Relaxed structures: R-3c Ga2O3(01-12) on Cmc21 Si2N2O(110)

1 cell of Ga2O3(01-12) on 1 of Si2N2O(110), with [2-1-10] along [001]; the film is strained by −1.9% and −2.7% in the plane and +2.9% along its normal. The learned potential PET-MAD placed the film on the substrate, for up to three pairs of terminations. DFT then relaxed up to 6 Å on each side of the interface, with the rest of the substrate held and the rest of the film rigid, and the same atoms of each slab alone.

The strained slab of R-3c Ga2O3(01-12) alone (20 Ga and 30 O atoms), relaxed in r2SCAN+rVV10:
50
Lattice="4.8488 0 0 0 5.2174 0 0 0 30.24" pbc="T T F"
O 0.637 0.697 6.559
O 1.651 3.306 6.559
Ga 2.207 1.56 6.975
Ga 0.081 4.169 6.975
O 3.29 0.102 7.596
O 3.847 2.711 7.596
Ga 4.741 1.239 8.431
Ga 2.396 3.847 8.431
O 1.609 1.987 8.842
O 0.679 4.596 8.842
O 4.042 1.099 10.228
O 3.095 3.707 10.228
Ga 2.349 1.866 10.59
Ga 4.787 4.475 10.59
O 1.405 0.415 11.398
O 0.882 3.024 11.398
Ga 4.79 1.573 12.193
Ga 2.346 4.181 12.193
O 3.089 2.333 12.522
O 4.048 4.942 12.522
O 0.665 1.422 13.976
O 1.623 4.029 13.975
Ga 2.366 2.181 14.304
Ga 4.771 4.79 14.303
O 3.309 0.731 15.115
O 3.829 3.341 15.117
Ga 4.771 1.89 15.928
Ga 2.366 4.499 15.928
O 0.664 0.042 16.257
O 1.623 2.651 16.257
O 4.047 1.738 17.71
O 3.089 4.348 17.711
Ga 2.347 2.498 18.038
Ga 4.791 5.107 18.04
O 1.405 1.05 18.852
O 0.885 3.657 18.851
Ga 4.789 2.205 19.655
Ga 2.348 4.814 19.654
O 4.042 0.365 20.012
O 3.098 2.976 20.012
O 0.683 2.077 21.406
O 1.607 4.686 21.407
Ga 4.737 0.222 21.811
Ga 2.402 2.83 21.812
O 3.29 1.355 22.647
O 3.852 3.966 22.649
Ga 0.088 2.515 23.271
Ga 2.202 5.123 23.271
O 0.632 0.77 23.701
O 1.661 3.377 23.701
